Relaxed point defects in ScNbO4 (P2/c)

Each is one defect in a periodic cell, named by the atoms that it adds and removes. Nearby atoms may have rearranged, and its site needn't be the most stable one. Unless it was free, the lattice is the bulk crystal's, which may come from another functional.

One O vacancy (Nb16O63Sc16), relaxed in r2SCAN:
95
Lattice="9.6428 -5.6885 -0.0169 -19.2857 0 0.0337 0.1746 5.6885 -10.1837" pbc="T T T"
O -3.296 2.251 -9.86
O 1.514 2.252 -9.875
O -12.955 2.249 -9.844
O -13.164 5.046 -9.688
O -8.372 5.002 -9.724
O -3.508 5.045 -9.725
O -17.963 5.1 -9.676
Sc -9.529 1.026 -8.856
Sc 0.14 1.034 -8.922
Sc 4.959 1.022 -8.919
Sc -4.663 1.05 -8.883
Nb -16.726 3.903 -8.883
Nb -11.913 3.894 -8.888
Nb -7.1 3.886 -8.937
Nb -2.264 3.893 -8.918
O -5.821 -0.652 -8.094
O 3.866 -0.684 -8.143
O -1.009 -0.645 -8.107
O 8.65 -0.64 -8.132
O -1.218 2.242 -7.955
O 3.591 2.242 -7.972
O -10.882 2.241 -7.936
O -6.054 2.241 -7.943
O -8.225 3.398 -7.389
O -17.815 3.451 -7.303
O -12.989 3.456 -7.296
O -3.334 3.453 -7.324
O -8.388 0.645 -7.154
O 1.265 0.638 -7.186
O -3.56 0.656 -7.151
O -13.209 0.656 -7.142
Sc 0.111 -1.039 -6.374
Sc 4.922 -1.037 -6.389
Nb -7.129 1.805 -6.358
Nb -2.295 1.806 -6.359
Nb 2.511 1.804 -6.379
Sc -9.535 -1.038 -6.341
Sc -4.716 -1.032 -6.349
Nb -11.962 1.806 -6.336
O -10.695 0.658 -5.553
O -5.872 0.662 -5.559
O -1.041 0.658 -5.561
O 3.772 0.659 -5.582
O -6.101 -2.229 -5.411
O -1.272 -2.227 -5.409
O 3.525 -2.221 -5.436
O 8.371 -2.236 -5.423
O -17.855 2.247 -4.758
O -13.036 2.254 -4.752
O -8.224 2.262 -4.775
O -3.394 2.252 -4.775
O -13.262 -0.643 -4.595
O -8.432 -0.635 -4.611
O -3.609 -0.638 -4.608
O 1.207 -0.632 -4.621
Nb -12.007 -1.791 -3.8
Nb -7.17 -1.787 -3.805
Nb -2.342 -1.781 -3.813
Nb 2.462 -1.784 -3.826
Sc -9.584 1.044 -3.811
Sc -14.412 1.051 -3.8
Sc -4.766 1.051 -3.813
Sc 0.063 1.063 -3.807
O -10.745 -0.64 -3.015
O -5.923 -0.617 -3.013
O -1.089 -0.634 -3.009
O 3.712 -0.623 -3.02
O -6.098 -3.383 -2.862
O -1.318 -3.442 -2.87
O 3.502 -3.428 -2.877
O 8.317 -3.436 -2.871
O -13.081 -2.225 -2.199
O -8.272 -2.24 -2.248
O -3.421 -2.221 -2.222
O 1.383 -2.218 -2.235
O -8.481 0.663 -2.062
O -3.659 0.665 -2.071
O -18.155 0.7 -2.001
O -13.31 0.669 -2.048
Nb -7.166 -3.889 -1.268
Nb -2.391 -3.881 -1.276
Nb 2.42 -3.877 -1.284
Nb 7.239 -3.882 -1.278
Sc -9.629 -1.059 -1.281
Sc -4.807 -1.028 -1.282
Sc 0.023 -1.003 -1.265
Sc -14.451 -1.024 -1.247
O -1.143 -5.036 -0.48
O 3.673 -5.029 -0.483
O 8.503 -5.019 -0.463
O -5.962 -5.032 -0.418
O -10.99 -2.25 -0.285
O -6.192 -2.236 -0.345
O -1.347 -2.233 -0.318
O 3.454 -2.223 -0.33
